Relaxed surfaces of Ga7AlSb8 (F-43m)

Miller indices refer to the conventional cell with roughly a = 12.4 Å. A slab's termination, or an adsorbate's site, needn't be the most stable one. Unless it was free, the lattice is the bulk crystal's, which may come from another functional.

A (110) slab with C added as an adsorbate (Al2CGa14Sb16), relaxed in RPBE with the first 16 atoms held:
33
Lattice="8.8877 0 0 0 12.5692 0 0 0 20.9481" pbc="T T F"
Sb 0 1.299 5.683
Sb 4.444 1.302 5.691
Sb 0 7.585 5.682
Sb 4.444 7.593 5.686
Ga 2.22 2.622 6.428
Ga 6.668 2.622 6.428
Ga 2.218 8.915 6.419
Ga 6.67 8.915 6.419
Ga 0 -0.001 8.114
Al 4.444 0 8.114
Sb 2.222 4.714 8.114
Sb 6.665 4.714 8.114
Ga 0 6.285 8.114
Ga 4.444 6.285 8.114
Sb 2.224 11 8.114
Sb 6.664 11 8.114
Sb 4.474 1.626 10.341
Sb 8.857 1.594 10.325
Sb 0.028 7.818 10.337
Ga 2.209 3.144 10.393
Sb 4.412 7.846 10.355
Ga 6.681 9.425 10.422
Ga 2.211 9.46 10.396
Ga 6.679 3.299 10.458
C 7.197 4.601 11.866
Al 0.016 5.578 11.851
Ga 0.007 12.096 12.033
Ga 4.448 12.106 12.03
Ga 4.072 5.993 12.318
Sb 2.227 10.781 12.798
Sb 6.672 10.783 12.802
Sb 2.114 4.315 12.883
Sb 6.516 5.746 13.441

A (110) slab with C added as an adsorbate (Al2CGa14Sb16), relaxed in RPBE with the first 16 atoms held:
33
Lattice="8.8877 0 0 0 12.5692 0 0 0 20.9481" pbc="T T F"
Sb 0 1.299 5.683
Sb 4.444 1.302 5.691
Sb 0 7.585 5.682
Sb 4.444 7.593 5.686
Ga 2.22 2.622 6.428
Ga 6.668 2.622 6.428
Ga 2.218 8.915 6.419
Ga 6.67 8.915 6.419
Ga 0 -0.001 8.114
Al 4.444 0 8.114
Sb 2.222 4.714 8.114
Sb 6.665 4.714 8.114
Ga 0 6.285 8.114
Ga 4.444 6.285 8.114
Sb 2.224 11 8.114
Sb 6.664 11 8.114
Sb 8.863 1.537 10.325
Sb 0.039 7.885 10.332
Sb 4.485 1.544 10.36
Ga 2.223 3.135 10.427
Ga 6.675 3.176 10.4
Sb 4.398 7.919 10.351
Ga 6.67 9.406 10.377
Ga 2.207 9.629 10.479
Ga 8.823 11.844 11.805
C 1.721 10.949 11.898
Ga 4.434 5.831 12.041
Al 8.879 5.793 11.997
Ga 4.795 12.264 12.338
Sb 2.212 4.497 12.802
Sb 6.658 4.503 12.799
Sb 6.759 10.583 12.862
Sb 2.387 12.06 13.499

A (110) slab with C added as an adsorbate (Al2CGa14Sb16), relaxed in RPBE with the first 16 atoms held:
33
Lattice="8.8877 0 0 0 12.5692 0 0 0 20.9481" pbc="T T F"
Sb 0 1.299 5.683
Sb 4.444 1.302 5.691
Sb 0 7.585 5.682
Sb 4.444 7.593 5.686
Ga 2.22 2.622 6.428
Ga 6.668 2.622 6.428
Ga 2.218 8.915 6.419
Ga 6.67 8.915 6.419
Ga 0 -0.001 8.114
Al 4.444 0 8.114
Sb 2.222 4.714 8.114
Sb 6.665 4.714 8.114
Ga 0 6.285 8.114
Ga 4.444 6.285 8.114
Sb 2.224 11 8.114
Sb 6.664 11 8.114
Ga 6.478 3.242 10.26
Sb 4.566 1.42 10.388
Sb 0.026 7.633 10.429
Sb 4.529 7.758 10.367
Ga 2.237 9.295 10.397
Ga 6.763 9.353 10.386
Ga 2.514 3.203 10.481
Sb 0.311 1.633 10.652
C 8.138 3.497 11.261
Al 0.136 5.197 11.805
Ga 4.672 5.53 11.952
Ga 4.602 11.899 12.124
Ga 0.168 11.977 12.19
Sb 2.365 10.573 12.827
Sb 6.834 10.615 12.85
Sb 2.451 4.394 12.925
Sb 6.831 4.109 13.081
